Relaxed structures: Pnma LaAsTe(001) on Fm-3m RbI(100)

4 cells of LaAsTe(001) on 5 of RbI(100), with [1-20] along [01-3]; the film is strained by +3.5% and −2.2% in the plane and −0.5% along its normal. The learned potential PET-MAD placed the film on the substrate, for up to three pairs of terminations. DFT then relaxed up to 6 Å on each side of the interface, with the rest of the substrate held and the rest of the film rigid, and the same atoms of each slab alone.

The interface (40 As, 25 I, 40 La, 25 Rb and 40 Te atoms), relaxed in r2SCAN+rVV10:
170
Lattice="5.1726 10.3452 0 -10.3452 5.1726 0 0 0 56" pbc="T T F"
I -2.587 2.59 7.04
I -7.759 7.763 7.04
I -2.587 7.763 7.04
I 2.586 7.763 7.04
I -2.587 12.936 7.04
Rb 0.001 0.005 7.064
Rb -5.171 5.177 7.064
Rb 0.001 5.177 7.064
Rb -5.171 10.35 7.064
Rb 0.001 10.35 7.064
I -0.005 0.002 10.71
Rb -2.576 2.596 10.703
I -5.178 5.175 10.71
I -0.005 5.175 10.71
Rb -7.748 7.769 10.703
Rb -2.576 7.769 10.703
Rb 2.597 7.769 10.703
I -5.178 10.347 10.71
I -0.005 10.347 10.71
Rb -2.576 12.942 10.703
Rb 0 0 14.367
I -2.586 2.586 14.367
Rb -5.173 5.173 14.367
Rb 0 5.173 14.367
I -7.759 7.759 14.367
I -2.586 7.759 14.367
I 2.586 7.759 14.367
Rb -5.173 10.345 14.367
Rb 0 10.345 14.367
I -2.586 12.931 14.367
Rb -2.713 2.519 17.834
I -0.072 5.073 17.926
Rb -7.819 7.716 18.024
Rb 2.507 7.696 17.968
I -0.038 10.283 17.978
I -5.157 15.427 17.998
Rb -2.566 7.765 18.161
Rb -2.527 12.857 18.232
I -5.228 5.249 18.306
I -5.209 10.279 18.291
I -2.807 2.554 21.217
Rb -0.342 4.971 21.451
I 2.249 7.33 21.469
Rb 4.577 9.982 21.526
I -1.973 8.192 22.034
Rb -5.696 9.99 22.149
Rb -5.046 5.389 22.406
I -2.444 13.062 22.588
I -8.463 7.197 22.677
Rb 0.743 10.362 22.896
Te -2.766 4.418 24.898
Te 3.611 10.885 24.976
Te -5.623 12.227 25.011
Te -4.414 8.276 25.06
La -9.009 4.531 25.19
La 0.07 3.195 25.323
La -1.427 7.161 25.277
La -2.763 11.007 25.289
As 1.542 8.127 26.03
As -6.161 5.479 26.097
As -7.404 9.428 26.088
As 0.206 11.97 26.064
As 0.951 5.778 26.969
As -8.031 6.997 27.023
As -0.384 9.641 26.996
As -1.662 13.464 27.03
La -4.033 4.069 28.12
La 2.43 10.532 28.106
La -6.631 11.847 28.134
La -5.329 7.958 28.187
Te -4.861 14.576 28.224
Te -1.012 2.92 28.27
Te -2.323 6.801 28.276
Te -3.621 10.69 28.289
La -0.113 5.378 30.141
La -9.165 6.671 30.141
La -1.406 9.257 30.141
La -2.7 13.136 30.141
Te -6.091 5.543 30.188
Te 1.668 8.129 30.188
Te -7.384 9.422 30.188
Te 0.375 12.008 30.188
As -2.922 4.501 31.331
As -4.216 8.38 31.331
As 3.543 10.966 31.331
As -5.509 12.26 31.331
As -0.961 2.898 32.155
As -2.254 6.778 32.155
As -3.547 10.657 32.155
As -4.841 14.537 32.155
La -3.765 2.024 33.348
Te 0.923 5.736 33.302
La -5.058 5.903 33.348
Te -8.13 7.029 33.302
La 2.701 8.49 33.348
Te -0.371 9.616 33.302
La -6.351 9.783 33.348
Te -1.664 13.495 33.302
La 0.115 3.317 35.29
Te -2.957 4.444 35.339
La -8.937 4.61 35.29
La -1.178 7.197 35.29
Te -4.25 8.323 35.339
Te 3.508 10.91 35.339
La -2.471 11.076 35.29
Te -5.544 12.203 35.339
As -6.135 5.49 36.487
As 1.624 8.076 36.487
As -7.428 9.369 36.487
As 0.331 11.956 36.487
As 0.957 5.793 37.311
As -8.095 7.086 37.311
As -0.336 9.672 37.311
As -1.629 13.552 37.311
Te -0.917 2.955 38.452
La -3.992 4.088 38.501
Te -2.21 6.834 38.452
La -5.285 7.968 38.501
La 2.473 10.554 38.501
Te -3.503 10.714 38.452
La -6.579 11.847 38.501
Te -4.796 14.593 38.452
La -0.113 5.378 40.446
La -9.165 6.671 40.446
La -1.406 9.257 40.446
La -2.7 13.136 40.446
Te -6.091 5.543 40.493
Te 1.668 8.129 40.493
Te -7.384 9.422 40.493
Te 0.375 12.008 40.493
As -2.922 4.501 41.636
As -4.216 8.38 41.636
As 3.543 10.966 41.636
As -5.509 12.26 41.636
As -0.961 2.898 42.46
As -2.254 6.778 42.46
As -3.547 10.657 42.46
As -4.841 14.537 42.46
Te 0.923 5.736 43.608
Te -8.13 7.029 43.608
Te -0.371 9.616 43.608
Te -1.664 13.495 43.608
La -3.765 2.024 43.654
La -5.058 5.903 43.654
La 2.701 8.49 43.654
La -6.351 9.783 43.654
Te -2.801 4.492 45.439
Te -4.095 8.372 45.439
Te 3.664 10.958 45.439
Te -5.388 12.251 45.439
La 0.182 3.334 45.72
La -8.87 4.627 45.72
La -1.111 7.213 45.72
La -2.405 11.093 45.72
As -6.16 5.532 46.814
As 1.599 8.118 46.814
As -7.453 9.412 46.814
As 0.305 11.998 46.814
As 1.072 5.792 47.772
As -7.98 7.085 47.772
As -0.221 9.672 47.772
As -1.515 13.551 47.772
La -3.765 4.175 48.357
La -5.058 8.055 48.357
La 2.7 10.641 48.357
La -6.352 11.934 48.357
Te -1.01 2.933 48.95
Te -2.303 6.812 48.95
Te -3.596 10.692 48.95
Te -4.889 14.571 48.95

The strained slab of Pnma LaAsTe(001) alone (40 As, 40 La and 40 Te atoms), relaxed in r2SCAN+rVV10:
120
Lattice="5.1726 10.3452 0 -10.3452 5.1726 0 0 0 38.4" pbc="T T F"
Te -2.962 4.423 7.219
Te -4.255 8.302 7.219
Te 3.504 10.889 7.219
Te -5.548 12.182 7.219
La -0.154 3.204 7.698
La -1.447 7.083 7.698
La -2.74 10.963 7.698
La -4.033 14.842 7.698
As -6.232 5.488 8.324
As 1.527 8.074 8.324
As -7.526 9.367 8.324
As 0.234 11.954 8.324
As 0.939 5.723 9.309
As -8.113 7.016 9.309
As -0.354 9.602 9.309
As -1.648 13.481 9.309
La -4.074 4.054 10.402
La -5.367 7.933 10.402
La 2.392 10.52 10.402
La -6.66 11.813 10.402
Te -1.081 2.897 10.624
Te -2.374 6.776 10.624
Te -3.667 10.655 10.624
Te -4.96 14.535 10.624
La -0.124 5.364 12.444
La -9.176 6.657 12.444
La -1.417 9.243 12.444
La -2.711 13.123 12.444
Te -6.102 5.529 12.491
Te 1.657 8.115 12.491
Te -7.396 9.408 12.491
Te 0.363 11.995 12.491
As -2.934 4.487 13.634
As -4.227 8.367 13.634
As 3.532 10.953 13.634
As -5.52 12.246 13.634
As -0.972 2.885 14.459
As -2.265 6.764 14.459
As -3.559 10.644 14.459
As -4.852 14.523 14.459
Te 0.912 5.723 15.606
Te -8.141 7.016 15.606
Te -0.382 9.602 15.606
Te -1.675 13.482 15.606
La -3.776 2.01 15.652
La -5.069 5.89 15.652
La 2.69 8.476 15.652
La -6.362 9.769 15.652
La 0.104 3.303 17.593
Te -2.969 4.43 17.642
La -8.948 4.596 17.593
La -1.189 7.183 17.593
Te -4.262 8.31 17.642
Te 3.497 10.896 17.642
La -2.482 11.062 17.593
Te -5.555 12.189 17.642
As -6.146 5.476 18.791
As 1.613 8.062 18.791
As -7.439 9.356 18.791
As 0.32 11.942 18.791
As 0.946 5.779 19.615
As -8.106 7.072 19.615
As -0.347 9.659 19.615
As -1.64 13.538 19.615
Te -0.928 2.941 20.756
La -4.003 4.074 20.805
Te -2.221 6.821 20.756
La -5.297 7.954 20.805
La 2.462 10.54 20.805
Te -3.514 10.7 20.756
La -6.59 11.833 20.805
Te -4.807 14.579 20.756
La -0.124 5.364 22.75
La -9.176 6.657 22.75
La -1.417 9.243 22.75
La -2.711 13.123 22.75
Te -6.102 5.529 22.797
Te 1.657 8.115 22.797
Te -7.396 9.408 22.797
Te 0.363 11.995 22.797
As -2.934 4.487 23.94
As -4.227 8.367 23.94
As 3.532 10.953 23.94
As -5.52 12.246 23.94
As -0.972 2.885 24.764
As -2.265 6.764 24.764
As -3.559 10.644 24.764
As -4.852 14.523 24.764
Te 0.912 5.723 25.911
Te -8.141 7.016 25.911
Te -0.382 9.602 25.911
Te -1.675 13.482 25.911
La -3.776 2.01 25.957
La -5.069 5.89 25.957
La 2.69 8.476 25.957
La -6.362 9.769 25.957
Te -2.812 4.478 27.743
Te -4.106 8.358 27.743
Te 3.653 10.944 27.743
Te -5.399 12.237 27.743
La 0.171 3.32 28.024
La -8.881 4.613 28.024
La -1.122 7.2 28.024
La -2.416 11.079 28.024
As -6.171 5.518 29.118
As 1.587 8.105 29.118
As -7.465 9.398 29.118
As 0.294 11.984 29.118
As 1.061 5.779 30.076
As -7.991 7.072 30.076
As -0.232 9.658 30.076
As -1.526 13.537 30.076
La -3.776 4.162 30.66
La -5.069 8.041 30.66
La 2.689 10.627 30.66
La -6.363 11.921 30.66
Te -1.021 2.919 31.254
Te -2.314 6.799 31.254
Te -3.607 10.678 31.254
Te -4.9 14.558 31.254
